Relaxed surfaces of HfGe (Cmcm)

Miller indices refer to the conventional cell with roughly a = 3.7 Å, b = 10.1 Å, c = 3.9 Å. A slab's termination, or an adsorbate's site, needn't be the most stable one. Unless it was free, the lattice is the bulk crystal's, which may come from another functional.

A (010) slab (4 Ge and 4 Hf atoms), relaxed in r2SCAN:
8
Lattice="3.7466 0 0 0 3.8581 0 0 0 23.2371" pbc="T T F"
Ge 0 0.965 7.458
Hf 1.873 2.894 7.972
Hf 0 0.965 10.224
Ge 1.873 2.894 10.666
Ge 1.873 0.965 12.571
Hf 0 2.894 13.013
Hf 1.873 0.965 15.265
Ge 0 2.894 15.779

A (010) slab with H added as an adsorbate (8 Ge, 1 H and 8 Hf atoms), relaxed in r2SCAN with the first 8 atoms held:
17
Lattice="3.7466 3.8581 0 -3.7466 3.8581 0 0 0 23.2371" pbc="T T F"
Ge 0 0.965 6.208
Ge 0 4.823 6.208
Hf -1.873 2.894 6.722
Hf 1.873 2.894 6.722
Hf 0 0.965 8.974
Hf 0 4.823 8.974
Ge -1.873 2.894 9.416
Ge 1.873 2.894 9.416
Ge -1.869 4.829 11.3
Ge 1.878 4.816 11.3
Hf -0.001 2.894 11.778
Hf 0.018 6.752 11.765
Hf -1.913 4.686 13.981
Hf 1.833 4.959 13.981
Ge 0.097 2.894 14.54
Ge -0.251 6.752 14.546
H -2.349 2.894 15.114

A (010) slab with H added as an adsorbate (8 Ge, 1 H and 8 Hf atoms), relaxed in r2SCAN with the first 8 atoms held:
17
Lattice="3.7466 3.8581 0 -3.7466 3.8581 0 0 0 23.2371" pbc="T T F"
Ge 0 0.965 6.208
Ge 0 4.823 6.208
Hf -1.873 2.894 6.722
Hf 1.873 2.894 6.722
Hf 0 0.965 8.974
Hf 0 4.823 8.974
Ge -1.873 2.894 9.416
Ge 1.873 2.894 9.416
Ge -1.886 4.765 11.334
Ge 1.855 4.776 11.28
Hf -0.022 2.842 11.801
Hf -0.026 6.701 11.768
Hf 1.955 4.643 13.929
Hf -1.814 4.676 14.043
Ge 0.075 6.576 14.527
Ge 0.069 2.734 14.567
H -0.904 3.627 15.586

A (010) slab with H added as an adsorbate (8 Ge, 1 H and 8 Hf atoms), relaxed in r2SCAN with the first 8 atoms held:
17
Lattice="3.7466 3.8581 0 -3.7466 3.8581 0 0 0 23.2371" pbc="T T F"
Ge 0 0.965 6.208
Ge 0 4.823 6.208
Hf -1.873 2.894 6.722
Hf 1.873 2.894 6.722
Hf 0 0.965 8.974
Hf 0 4.823 8.974
Ge -1.873 2.894 9.416
Ge 1.873 2.894 9.416
Ge 1.873 4.809 11.333
Ge -1.874 4.807 11.434
Hf 0 2.879 11.755
Hf -0.001 6.737 11.755
Hf 1.873 4.8 14.018
Hf -1.874 4.804 14.273
Ge -0.002 2.874 14.529
Ge 0 6.732 14.529
H -1.874 4.797 16.102

A (010) slab with N added as an adsorbate (8 Ge, 8 Hf and 1 N atoms), relaxed in r2SCAN with the first 8 atoms held:
17
Lattice="3.7466 3.8581 0 -3.7466 3.8581 0 0 0 23.2371" pbc="T T F"
Ge 0 0.965 6.208
Ge 0 4.823 6.208
Hf -1.873 2.894 6.722
Hf 1.873 2.894 6.722
Hf 0 0.965 8.974
Hf 0 4.823 8.974
Ge -1.873 2.894 9.416
Ge 1.873 2.894 9.416
Ge -1.873 4.911 11.379
Ge 1.873 4.911 11.379
Hf 0 2.988 11.748
Hf 0 6.832 11.715
Hf -1.621 5.059 14.142
Hf 1.621 5.059 14.142
Ge 0 2.82 14.433
Ge 0 7.279 14.529
N 0 5.501 15.287

A (010) slab with N added as an adsorbate (8 Ge, 8 Hf and 1 N atoms), relaxed in r2SCAN with the first 8 atoms held:
17
Lattice="3.7466 3.8581 0 -3.7466 3.8581 0 0 0 23.2371" pbc="T T F"
Ge 0 0.965 6.208
Ge 0 4.823 6.208
Hf -1.873 2.894 6.722
Hf 1.873 2.894 6.722
Hf 0 0.965 8.974
Hf 0 4.823 8.974
Ge -1.873 2.894 9.416
Ge 1.873 2.894 9.416
Ge -1.875 4.823 11.348
Ge 1.884 4.823 11.348
Hf 0.004 2.906 11.744
Hf 0.004 6.739 11.744
Hf -1.722 4.823 14.083
Hf 1.743 4.823 14.081
Ge 0.011 2.74 14.529
Ge 0.011 6.905 14.529
N 0.012 4.823 15.192

A (010) slab (8 Ge and 8 Hf atoms), relaxed in r2SCAN with the first 8 atoms held:
16
Lattice="3.7466 3.8581 0 -3.7466 3.8581 0 0 0 23.2371" pbc="T T F"
Ge 0 0.965 6.208
Ge 0 4.823 6.208
Hf -1.873 2.894 6.722
Hf 1.873 2.894 6.722
Hf 0 0.965 8.974
Hf 0 4.823 8.974
Ge -1.873 2.894 9.416
Ge 1.873 2.894 9.416
Ge -1.874 4.835 11.317
Ge 1.874 4.835 11.317
Hf 0 2.905 11.756
Hf 0 6.763 11.756
Hf -1.873 4.842 14.011
Hf 1.873 4.842 14.011
Ge 0 2.912 14.514
Ge 0 6.77 14.514
